Relaxed structures from a DFT study of perovskite SrTiO3 with 1 La for Sr and 1 Al for Ti in 4 formula units; lowest arrangement found, (111) film clamped to the lattice of SrRuO3

They can include metastable forms, forms that only their symmetry keeps from distorting, and reference structures, such as a clean host or a free molecule. Many lattices were held, and may come from another functional. Learned potentials proposed many of the starting structures, and made any amorphous part.

A crystal, started in the perovskite structure (1 Al, 1 La, 12 O, 3 Sr and 3 Ti atoms), relaxed in PBEsol while clamped as a (111) film:
20
Lattice="3.84 3.8466 -0.0224 3.9001 -3.9001 0 0.06 0.0535 -7.7778" pbc="T T T"
O 3.93 -1.602 -5.906
O 6.115 0.009 -5.9
Ti 1.962 1.928 -5.858
Ti 5.846 1.901 -5.892
O 1.709 0.049 -5.794
O 3.89 1.653 -5.681
O 2.111 -1.937 -3.894
O 5.711 -1.868 -3.916
Sr 3.86 3.846 -3.868
La 3.899 -0.055 -3.82
O 3.884 1.963 -2.109
O 2.052 -0.017 -2.048
O 5.722 -0.009 -1.976
Ti 1.932 1.93 -1.951
Al 5.805 1.905 -1.978
O 3.888 -2.01 -1.879
Sr 0.004 -0.002 -0.085
Sr 3.876 -0.024 -0.078
O 2.026 1.883 -0.013
O 5.683 1.943 -0.037

A crystal, started in the perovskite structure (1 Al, 1 La, 12 O, 3 Sr and 3 Ti atoms), relaxed in r2SCAN+rVV10 while clamped as a (111) film:
20
Lattice="3.8489 3.8492 -0.0238 3.9096 -3.9096 0 0.0607 0.0604 -7.7955" pbc="T T T"
O 3.94 -1.637 -5.892
O 6.105 0.001 -5.905
Ti 1.969 1.948 -5.875
Ti 5.856 1.917 -5.91
O 1.738 0.044 -5.814
O 3.9 1.674 -5.739
O 2.072 -1.944 -3.898
O 5.769 -1.895 -3.925
Sr 3.872 3.86 -3.877
La 3.909 -0.034 -3.829
O 3.896 1.96 -2.078
O 2.047 -0.02 -2.041
O 5.747 -0.01 -1.985
Ti 1.937 1.935 -1.955
Al 5.82 1.906 -1.982
O 3.895 -2.003 -1.917
Sr 0.003 0.002 -0.085
Sr 3.884 -0.029 -0.076
O 1.997 1.889 -0.015
O 5.73 1.93 -0.042

A crystal, started in the perovskite structure (1 Al, 1 La, 12 O, 3 Sr and 3 Ti atoms), relaxed in LDA while clamped as a (111) film:
20
Lattice="3.8041 3.8055 -0.0164 3.8642 -3.8642 0 0.0602 0.0588 -7.7121" pbc="T T T"
O 6.075 -0.004 -5.857
O 3.897 -1.585 -5.843
Ti 1.943 1.934 -5.809
Ti 5.782 1.903 -5.837
O 1.689 0.038 -5.73
O 3.858 1.615 -5.649
O 2.07 -1.943 -3.86
O 5.679 -1.849 -3.88
La 3.862 -0.039 -3.786
Sr 3.823 3.818 -3.826
O 3.849 1.95 -2.071
O 2.038 -0.02 -2.039
Al 5.751 1.884 -1.953
O 3.851 -1.996 -1.875
O 5.666 -0.012 -1.94
Ti 1.915 1.914 -1.932
Sr 0.005 0.005 -0.085
Sr 3.837 -0.023 -0.074
O 1.995 1.844 -0.01
O 5.642 1.926 -0.034
